Relaxed surfaces of CuAu3Ti4 (P4mm)

Miller indices refer to the conventional cell with roughly a = 3.3 Å, c = 11.9 Å. A slab's termination, or an adsorbate's site, needn't be the most stable one. Unless it was free, the lattice is the bulk crystal's, which may come from another functional.

A (001) slab (3 Au, 1 Cu and 4 Ti atoms), relaxed in r2SCAN with the first 4 atoms held:
8
Lattice="3.2709 0 0 0 3.2709 0 0 0 25.0461" pbc="T T F"
Ti 1.635 1.635 10.403
Cu 0 0 11.71
Au 1.635 1.635 13.169
Ti 0 0 14.625
Au 1.635 1.635 7.298
Ti 0 0 8.755
Ti 1.635 1.635 16.316
Au 0 0 17.767
